Relaxed structures: InOBr on MgAl2Se4

In the stack, the two sheets are strained by up to about 3% to share a cell.

The stack (Al26Br24In24Mg13O24Se52), relaxed in r2SCAN+rVV10:
163
Lattice="14.0692 0 0 -6.8563 12.2855 0 0 0 33.0441" pbc="T T F"
Se -0.002 0.008 7.03
Se 10.292 0.953 7.028
Se 6.518 1.9 7.027
Se 2.744 2.843 7.029
Se -1.029 3.788 7.027
Se 9.263 4.733 7.027
Se 5.49 5.677 7.027
Se 1.716 6.624 7.028
Se -2.058 7.568 7.029
Se 8.237 8.514 7.029
Se 4.463 9.459 7.028
Se 0.689 10.402 7.029
Se -3.085 11.347 7.029
Al 8.119 0.316 8.066
Al 4.348 1.26 8.063
Al 0.573 2.206 8.066
Al 10.868 3.153 8.06
Al 7.093 4.096 8.069
Al 3.318 5.042 8.066
Al -0.455 5.986 8.067
Al 9.841 6.931 8.064
Al 6.065 7.875 8.061
Al 2.292 8.821 8.069
Al -1.481 9.767 8.07
Al -5.256 10.712 8.069
Al 5.039 11.657 8.064
Se 10.873 3.137 10.349
Se 8.127 0.304 10.354
Se 4.355 1.246 10.352
Se 0.575 2.193 10.355
Se 7.095 4.08 10.358
Se 3.326 5.026 10.355
Se -0.45 5.979 10.356
Se 9.849 6.915 10.352
Se 6.068 7.856 10.352
Se 2.296 8.801 10.358
Se -1.472 9.749 10.359
Se -5.25 10.692 10.358
Se 5.042 11.637 10.353
Mg 14.063 -0.001 11.775
Mg 10.302 0.951 11.772
Mg 6.522 1.887 11.793
Mg 2.749 2.832 11.774
Mg -1.033 3.798 11.765
Mg 9.27 4.724 11.766
Mg 5.49 5.676 11.792
Mg 1.72 6.606 11.793
Mg -2.059 7.563 11.8
Mg 8.231 8.493 11.77
Mg 4.471 9.446 11.777
Mg 0.698 10.402 11.79
Mg -3.076 11.346 11.777
Se 2.168 0.645 13.213
Se 12.468 1.597 13.208
Se 8.691 2.538 13.207
Se 4.912 3.482 13.218
Se 1.142 4.419 13.218
Se -2.635 5.369 13.217
Se 7.664 6.311 13.22
Se 3.887 7.263 13.226
Se 0.113 8.204 13.218
Se -3.67 9.153 13.214
Se 6.637 10.094 13.218
Se 2.868 11.042 13.209
Se -0.916 11.983 13.211
Al 2.172 0.63 15.504
Al 12.476 1.577 15.499
Al 8.697 2.521 15.497
Al 4.919 3.464 15.509
Al 1.154 4.409 15.509
Al -2.623 5.353 15.508
Al 7.666 6.298 15.512
Al 3.895 7.244 15.518
Al 0.117 8.185 15.509
Al -3.662 9.13 15.505
Al 6.638 10.079 15.51
Al 2.867 11.023 15.499
Al -0.916 11.967 15.5
Se 10.303 0.94 16.519
Se 6.524 1.873 16.53
Se -1.015 3.773 16.543
Se 9.274 4.711 16.544
Se -2.057 7.551 16.549
Se 0.69 10.391 16.528
Se -3.087 11.327 16.538
Se -6.853 12.281 16.547
Se 2.753 2.824 16.553
Se 5.498 5.658 16.561
Se 1.724 6.61 16.558
Se 8.237 8.495 16.557
Se 4.466 9.45 16.553
Br 9.981 0.676 20.122
Br 1.207 1.701 20.095
Br 6.502 2.747 20.115
Br 11.778 3.752 20.107
Br 3.016 4.774 20.095
Br 8.299 5.816 20.105
Br -0.47 6.819 20.101
Br 4.819 7.839 20.1
Br -3.953 8.88 20.098
Br 1.341 9.885 20.116
Br 6.617 10.91 20.1
Br -2.144 11.955 20.109
In 0.31 0.168 22.074
In 5.602 1.197 22.085
In 10.89 2.219 22.085
In 2.114 3.239 22.073
In 7.404 4.27 22.084
In -1.375 5.29 22.078
In 3.917 6.31 22.074
In 9.207 7.34 22.077
In 0.431 8.359 22.081
In 5.719 9.381 22.076
In -3.058 10.41 22.078
In 2.233 11.431 22.089
O 12.636 1.193 22.746
O 3.856 2.219 22.749
O 0.369 4.264 22.744
O -3.119 6.314 22.746
O 2.174 7.334 22.748
O 7.463 8.362 22.749
O -1.314 9.384 22.747
O -4.802 11.433 22.746
O 7.344 0.17 22.752
O 9.147 3.243 22.751
O 5.659 5.29 22.752
O 3.978 10.406 22.751
O 9.991 0.683 23.444
O 1.211 1.704 23.431
O 6.502 2.73 23.442
O 11.795 3.755 23.436
O 3.014 4.775 23.432
O 8.306 5.803 23.437
O -0.472 6.824 23.434
O 4.818 7.847 23.433
O -3.961 8.873 23.434
O 1.33 9.895 23.441
O 6.622 10.92 23.433
O -2.159 11.943 23.439
In 2.955 0.684 24.105
In 8.246 1.705 24.108
In -0.531 2.729 24.103
In 4.758 3.756 24.107
In 10.05 4.777 24.105
In 1.272 5.8 24.103
In 6.562 6.827 24.106
In -2.216 7.848 24.103
In 3.076 8.871 24.105
In 8.365 9.898 24.105
In -0.414 10.919 24.106
In 4.879 11.943 24.106
Br 7.344 0.169 26.079
Br 12.636 1.195 26.077
Br 3.857 2.218 26.079
Br 9.148 3.241 26.078
Br 0.37 4.266 26.076
Br 5.661 5.29 26.08
Br -3.117 6.312 26.076
Br 2.173 7.336 26.077
Br 7.464 8.361 26.079
Br -1.316 9.382 26.077
Br 3.976 10.408 26.079
Br -4.802 11.432 26.078
